Relaxed crystal structures

NaAlO2 (P41212), relaxed in PBEsol:
{"group": "P4_12_12", "cell": {"a": 5.339, "c": 7.052}, "sites": [["Na", "4a", 0.2053, 0.2053, 0], ["Al", "4a", 0.8086, 0.8086, 0], ["O", "8b", 0.1328, 0.7705, 0.9529]]}
